Relaxed crystal structures

NdBi2AuO4 (P4/mmm), relaxed in r2SCAN:
{"group": "P4/mmm", "cell": {"a": 3.925, "c": 9.117}, "sites": [["Nd", "1a", 0, 0, 0], ["Bi", "2h", 0.5, 0.5, 0.2816], ["Au", "1b", 0, 0, 0.5], ["O", "4i", 0, 0.5, 0.1614]]}

Bi2B4O6Se3 (P-3), relaxed in r2SCAN:
{"group": "P-3", "cell": {"a": 4.306, "c": 16.687}, "sites": [["Se", "1a", 0, 0, 0], ["Bi", "2d", "1/3", "2/3", 0.1131], ["Se", "2d", "2/3", "1/3", 0.2017], ["B", "2c", 0, 0, 0.4066], ["B", "2d", "1/3", "2/3", 0.4078], ["O", "6g", 0.0384, 0.3332, 0.4071]]}

Bi2Th3O6Se3 (P-3m1), relaxed in r2SCAN:
{"group": "P-3m1", "cell": {"a": 3.956, "c": 20.863}, "sites": [["Se", "1a", 0, 0, 0], ["Bi", "2d", "1/3", "2/3", 0.097], ["Se", "2d", "2/3", "1/3", 0.1754], ["O", "2d", "1/3", "2/3", 0.3096], ["Th", "2d", "2/3", "1/3", 0.346], ["O", "2c", 0, 0, 0.3854], ["O", "2d", "2/3", "1/3", 0.4604], ["Th", "1b", 0, 0, 0.5]]}

BiTaO3S (Cmcm), relaxed in r2SCAN:
{"group": "Cmcm", "cell": {"a": 3.89, "b": 28.617, "c": 3.926}, "sites": [["Ta", "4c", 0, 0.0461, 0.25], ["Bi", "4c", 0, 0.1839, 0.25], ["S", "4c", 0, 0.3023, 0.25], ["O", "4c", 0, 0.1122, 0.25], ["O", "4c", 0, 0.5446, 0.25], ["O", "4c", 0, 0.9704, 0.25]]}

BiTaO3Se (P21/m), relaxed in r2SCAN:
{"group": "P2_1/m", "cell": {"a": 3.922, "b": 3.862, "c": 15.101, "beta": 95.42}, "sites": [["Bi", "2e", -0.0235, 0.25, 0.3195], ["Ta", "2e", 0.4932, 0.25, 0.0893], ["O", "2e", 0.0183, 0.25, 0.0902], ["O", "2e", 0.4874, 0.25, 0.9444], ["O", "2e", 0.5649, 0.25, 0.2147], ["Se", "2e", 0.345, 0.25, 0.5924]]}

BiTaO3Te (P21/m), relaxed in r2SCAN:
{"group": "P2_1/m", "cell": {"a": 3.964, "b": 3.908, "c": 16.04, "beta": 94.78}, "sites": [["Bi", "2e", -0.0207, 0.25, 0.2945], ["Ta", "2e", 0.4767, 0.25, 0.0823], ["O", "2e", 0.011, 0.25, 0.0836], ["O", "2e", 0.4933, 0.25, 0.9475], ["O", "2e", 0.5525, 0.25, 0.1999], ["Te", "2e", 0.3496, 0.25, 0.6041]]}

BiTaO3S (P21/m), relaxed in PBE:
{"group": "P2_1/m", "cell": {"a": 3.937, "b": 3.92, "c": 13.854, "beta": 97.37}, "sites": [["Bi", "2e", 0.0275, 0.25, 0.3533], ["Ta", "2e", 0.5061, 0.25, 0.0978], ["O", "2e", 0.0318, 0.25, 0.099], ["O", "2e", 0.4799, 0.25, 0.9382], ["O", "2e", 0.5948, 0.25, 0.2359], ["S", "2e", 0.3152, 0.25, 0.5728]]}

BiNbO3Se (P21/m), relaxed in PBE:
{"group": "P2_1/m", "cell": {"a": 4.041, "b": 3.881, "c": 15.429, "beta": 94.65}, "sites": [["Bi", "2e", -0.0521, 0.25, 0.3114], ["Nb", "2e", 0.455, 0.25, 0.0866], ["O", "2e", 0.012, 0.25, 0.0887], ["O", "2e", 0.4935, 0.25, 0.9454], ["O", "2e", 0.548, 0.25, 0.2091], ["Se", "2e", 0.3633, 0.25, 0.6]]}

Bi2ThO3Se2 (P4/nmm), relaxed in r2SCAN:
{"group": "P4/nmm", "origin": 2, "cell": {"a": 4.011, "c": 20.57}, "sites": [["O", "2a", 0.75, 0.25, 0], ["Th", "2c", 0.25, 0.25, 0.0676], ["O", "4f", 0.75, 0.25, 0.1347], ["Bi", "2c", 0.25, 0.25, 0.8047], ["Se", "2c", 0.25, 0.25, 0.2695], ["Bi", "2c", 0.25, 0.25, 0.3981], ["Se", "2c", 0.25, 0.25, 0.572]]}

BiTh2O5 (C2/m), relaxed in PBE:
{"group": "C2/m", "cell": {"a": 5.651, "b": 5.655, "c": 16.277, "beta": 92.25}, "sites": [["O", "4g", 0, 0.2501, 0], ["Th", "4i", 0.2599, 0, 0.086], ["O", "8j", 0.019, 0.2508, 0.1719], ["Th", "4i", 0.7824, 0, 0.2578], ["O", "8j", 0.0556, 0.2431, 0.3427], ["Bi", "4i", 0.2457, 0, 0.425]]}
